Relaxed structures from a DFT study of the reaction Cl* + H* → HCl(g) (recombinative desorption) at the two atoms of the upper terrace's last dimer (Si-Cl and Si-H) on otherwise clean Si(001)-2×1 with rebonded SB steps

They can include metastable forms and reference structures, such as a clean host or a free molecule. Learned potentials proposed many of the starting structures, and made any amorphous part.

A slab (H64Si204), relaxed in r2SCAN+rVV10 with the first 128 atoms held:
268
Lattice="15.3748 0 0 0 30.7495 0 0 0 25" pbc="T T F"
H 1.922 0.789 6
H 5.766 0.789 6
H 9.609 0.789 6
H 13.453 0.789 6
H 1.922 3.055 6
H 5.766 3.055 6
H 9.609 3.055 6
H 13.453 3.055 6
H 1.922 4.633 6
H 5.766 4.633 6
H 9.609 4.633 6
H 13.453 4.633 6
H 1.922 6.899 6
H 5.766 6.899 6
H 9.609 6.899 6
H 13.453 6.899 6
H 1.922 8.476 6
H 5.766 8.476 6
H 9.609 8.476 6
H 13.453 8.476 6
H 1.922 10.742 6
H 5.766 10.742 6
H 9.609 10.742 6
H 13.453 10.742 6
H 1.922 12.32 6
H 5.766 12.32 6
H 9.609 12.32 6
H 13.453 12.32 6
H 1.922 14.586 6
H 5.766 14.586 6
H 9.609 14.586 6
H 13.453 14.586 6
H 1.922 16.164 6
H 5.766 16.164 6
H 9.609 16.164 6
H 13.453 16.164 6
H 1.922 18.43 6
H 5.766 18.43 6
H 9.609 18.43 6
H 13.453 18.43 6
H 1.922 20.007 6
H 5.766 20.007 6
H 9.609 20.007 6
H 13.453 20.007 6
H 1.922 22.273 6
H 5.766 22.273 6
H 9.609 22.273 6
H 13.453 22.273 6
H 1.922 23.851 6
H 5.766 23.851 6
H 9.609 23.851 6
H 13.453 23.851 6
H 1.922 26.117 6
H 5.766 26.117 6
H 9.609 26.117 6
H 13.453 26.117 6
H 1.922 27.695 6
H 5.766 27.695 6
H 9.609 27.695 6
H 13.453 27.695 6
H 1.922 29.961 6
H 5.766 29.961 6
H 9.609 29.961 6
H 13.453 29.961 6
Si 1.922 1.922 6.968
Si 5.766 1.922 6.968
Si 9.609 1.922 6.968
Si 13.453 1.922 6.968
Si 1.922 5.766 6.968
Si 5.766 5.766 6.968
Si 9.609 5.766 6.968
Si 13.453 5.766 6.968
Si 1.922 9.609 6.968
Si 5.766 9.609 6.968
Si 9.609 9.609 6.968
Si 13.453 9.609 6.968
Si 1.922 13.453 6.968
Si 5.766 13.453 6.968
Si 9.609 13.453 6.968
Si 13.453 13.453 6.968
Si 1.922 17.297 6.968
Si 5.766 17.297 6.968
Si 9.609 17.297 6.968
Si 13.453 17.297 6.968
Si 1.922 21.14 6.968
Si 5.766 21.14 6.968
Si 9.609 21.14 6.968
Si 13.453 21.14 6.968
Si 1.922 24.984 6.968
Si 5.766 24.984 6.968
Si 9.609 24.984 6.968
Si 13.453 24.984 6.968
Si 1.922 28.828 6.968
Si 5.766 28.828 6.968
Si 9.609 28.828 6.968
Si 13.453 28.828 6.968
Si 0 1.922 8.327
Si 3.844 1.922 8.327
Si 7.687 1.922 8.327
Si 11.531 1.922 8.327
Si 0 5.766 8.327
Si 3.844 5.766 8.327
Si 7.687 5.766 8.327
Si 11.531 5.766 8.327
Si 0 9.609 8.327
Si 3.844 9.609 8.327
Si 7.687 9.609 8.327
Si 11.531 9.609 8.327
Si 0 13.453 8.327
Si 3.844 13.453 8.327
Si 7.687 13.453 8.327
Si 11.531 13.453 8.327
Si 0 17.297 8.327
Si 3.844 17.297 8.327
Si 7.687 17.297 8.327
Si 11.531 17.297 8.327
Si 0 21.14 8.327
Si 3.844 21.14 8.327
Si 7.687 21.14 8.327
Si 11.531 21.14 8.327
Si 0 24.984 8.327
Si 3.844 24.984 8.327
Si 7.687 24.984 8.327
Si 11.531 24.984 8.327
Si 0 28.828 8.327
Si 3.844 28.828 8.327
Si 7.687 28.828 8.327
Si 11.531 28.828 8.327
Si 3.845 3.834 9.615
Si 11.532 3.834 9.616
Si 0.002 3.854 9.614
Si 7.689 3.854 9.615
Si 3.831 11.529 9.618
Si 7.64 11.514 9.618
Si 11.518 11.529 9.618
Si 15.328 11.514 9.618
Si 3.831 26.908 9.618
Si 7.641 26.923 9.618
Si 11.519 26.907 9.618
Si 15.328 26.923 9.619
Si 3.879 15.374 9.672
Si 7.678 15.377 9.674
Si 11.565 15.374 9.671
Si 15.367 15.376 9.673
Si 3.876 19.218 9.711
Si 7.658 19.218 9.716
Si 11.563 19.219 9.71
Si 15.345 19.219 9.716
Si 3.878 23.063 9.672
Si 7.679 23.06 9.674
Si 11.566 23.063 9.671
Si 15.367 23.061 9.674
Si 0.004 7.709 9.781
Si 3.846 7.704 9.795
Si 7.691 7.709 9.781
Si 11.534 7.704 9.795
Si 0.004 30.736 9.793
Si 3.847 30.724 9.783
Si 7.691 30.737 9.793
Si 11.534 30.724 9.783
Si 1.923 3.844 10.939
Si 5.768 3.844 10.939
Si 9.611 3.843 10.939
Si 13.455 3.844 10.938
Si 1.888 11.49 10.887
Si 9.576 11.491 10.886
Si 1.89 26.947 10.887
Si 9.577 26.945 10.886
Si 5.729 11.569 10.971
Si 13.416 11.568 10.971
Si 1.938 15.356 10.964
Si 9.626 15.357 10.964
Si 1.927 19.218 11.011
Si 9.616 19.219 11.011
Si 1.937 23.081 10.965
Si 9.626 23.08 10.964
Si 5.729 26.868 10.97
Si 13.416 26.869 10.972
Si 5.783 15.41 11.082
Si 13.471 15.409 11.077
Si 5.783 23.026 11.081
Si 13.471 23.029 11.078
Si 1.921 7.734 11.228
Si 5.775 7.749 11.227
Si 9.609 7.734 11.228
Si 13.462 7.749 11.227
Si 5.763 19.218 11.185
Si 13.45 19.22 11.184
Si 1.934 30.703 11.228
Si 5.764 30.688 11.226
Si 9.621 30.702 11.227
Si 13.451 30.688 11.226
Si 1.915 13.386 12.203
Si 9.605 13.387 12.203
Si 9.605 25.05 12.204
Si 1.919 25.051 12.203
Si 1.942 17.266 12.313
Si 9.631 17.267 12.313
Si 1.942 21.17 12.314
Si 9.631 21.17 12.313
Si 5.798 13.451 12.359
Si 13.486 13.451 12.355
Si 5.797 24.986 12.357
Si 13.485 24.986 12.359
Si 2.032 2.01 12.457
Si 5.666 2.003 12.454
Si 9.72 2.01 12.457
Si 13.354 2.003 12.453
Si 1.815 5.677 12.458
Si 5.875 5.685 12.455
Si 9.503 5.677 12.457
Si 13.564 5.685 12.455
Si 1.837 9.792 12.538
Si 9.526 9.793 12.536
Si 1.846 28.646 12.539
Si 9.532 28.644 12.535
Si 5.877 9.81 12.553
Si 13.565 9.809 12.553
Si 5.756 17.256 12.562
Si 13.445 17.254 12.554
Si 5.756 21.18 12.56
Si 13.445 21.185 12.557
Si 5.87 28.627 12.552
Si 13.558 28.629 12.554
Si 0.004 2.902 13.192
Si 7.691 2.901 13.192
Si 3.847 4.787 13.187
Si 11.535 4.788 13.187
Si 3.85 10.697 13.343
Si 11.539 10.698 13.341
Si 11.538 27.734 13.345
Si 3.851 27.735 13.35
Si 0.041 12.931 13.615
Si 7.73 12.934 13.616
Si 3.806 13.155 13.568
Si 11.496 13.156 13.567
Si 3.808 25.279 13.571
Si 11.494 25.28 13.572
Si 0.044 25.507 13.614
Si 7.729 25.505 13.614
Si 0.099 17.125 13.795
Si 3.736 17.101 13.838
Si 7.79 17.126 13.8
Si 11.429 17.098 13.833
Si 0.099 21.317 13.799
Si 3.737 21.336 13.838
Si 7.789 21.309 13.799
Si 11.428 21.342 13.834
Si 3.85 2.559 13.902
Si 11.539 2.56 13.901
Si 0 5.131 13.908
Si 7.688 5.13 13.906
Si 0.031 10.441 13.994
Si 7.719 10.444 13.988
Si 0.031 27.996 13.986
Si 7.718 27.997 13.983
Si 0.965 14.944 14.407
Si 8.662 14.945 14.407
Si 0.975 23.495 14.404
Si 8.655 23.493 14.408
Si 0.925 19.22 14.546
Si 8.63 19.218 14.547
Si 3.147 19.219 14.803
Si 10.852 19.219 14.793
Si 3.188 15.018 15.021
Si 10.886 15.018 15.021
Si 3.197 23.417 15.024
Si 10.879 23.419 15.024
